Relaxed surfaces of LaBeGa (P-6m2)

Miller indices refer to the conventional cell with roughly a = 4.1 Å, c = 4.3 Å. A slab's termination, or an adsorbate's site, needn't be the most stable one. Unless it was free, the lattice is the bulk crystal's, which may come from another functional.

A (10-11) slab (4 Be, 4 Ga and 4 La atoms, net moment 2 μB), relaxed in r2SCAN with the first 6 atoms held:
12
Lattice="4.1076 0 0 2.0538 5.721 0 0 0 24.9267" pbc="T T F"
Be 2.054 4.526 10.606
La 2.054 1.297 11.07
Ga 4.108 3.789 11.535
Be 4.108 2.314 13.392
La 2.054 4.806 13.856
Ga 2.054 1.577 14.321
Be 2.054 0.926 8.13
La 4.108 3.549 8.385
Ga 4.108 0.285 8.671
Be 2.054 0.102 16.226
La 4.108 2.563 16.609
Ga 2.054 5.105 16.853

A (0001) slab (4 Be, 4 Ga and 4 La atoms, net moment 2.5 μB), relaxed in r2SCAN with the first 6 atoms held:
12
Lattice="4.1076 0 0 -2.0538 3.5573 0 0 0 31.3219" pbc="T T F"
La 0 0 12.301
Ga 2.054 1.186 14.541
Be 0 2.372 14.541
La 0 0 16.781
Ga 2.054 1.186 19.021
Be 0 2.372 19.021
La 0 0 8.069
Ga 2.054 1.186 10.034
Be 0 2.372 10.022
La 0 0 21.252
Ga 2.054 1.186 23.229
Be 0 2.372 23.241

A (11-22) slab (7 Be, 7 Ga and 7 La atoms, net moment 1.6 μB), relaxed in r2SCAN:
21
Lattice="6.0785 0 0 0 7.1147 0 0 0 24.7234" pbc="T T F"
La 3.443 7.043 7.931
Ga 0.421 5.978 8.04
Be 0.203 1.071 8.132
Ga 4.94 2.439 9.32
La 1.907 3.531 9.347
Be 5.006 4.761 9.389
Be 3.527 1.216 10.786
Ga 3.526 5.921 10.802
La 0.532 0.02 10.995
Ga 2.178 2.41 12.362
La 5.217 3.568 12.362
Be 2.178 4.741 12.362
La 3.825 0.02 13.729
Be 0.829 1.216 13.937
Ga 0.83 5.921 13.921
Be 5.429 4.761 15.334
Ga 5.495 2.439 15.404
La 2.449 3.531 15.376
Be 4.153 1.071 16.592
Ga 3.936 5.978 16.684
La 0.913 7.043 16.792

A (10-12) slab (6 Be, 6 Ga and 6 La atoms, net moment 4 μB), relaxed in r2SCAN with the first 8 atoms held:
18
Lattice="4.1076 0 0 0 8.408 0 0 0 26.3822" pbc="T T F"
Ga 0 7.595 10.979
La 0 2.388 11.611
Be 0 5.588 12.243
Ga 2.054 4.585 12.875
La 2.054 7.785 13.507
Be 2.054 2.578 14.139
Ga 0 1.575 14.771
La 0 4.775 15.403
La 0 0.185 8.083
Be 0 3.155 8.713
Ga 2.054 2.281 9.004
La 2.054 5.422 9.799
Be 2.054 0.185 10.299
Be 0 7.928 15.998
Ga 2.054 6.823 16.545
La 2.054 1.554 17.266
Be 2.054 4.648 17.71
Ga 0 3.756 18.203
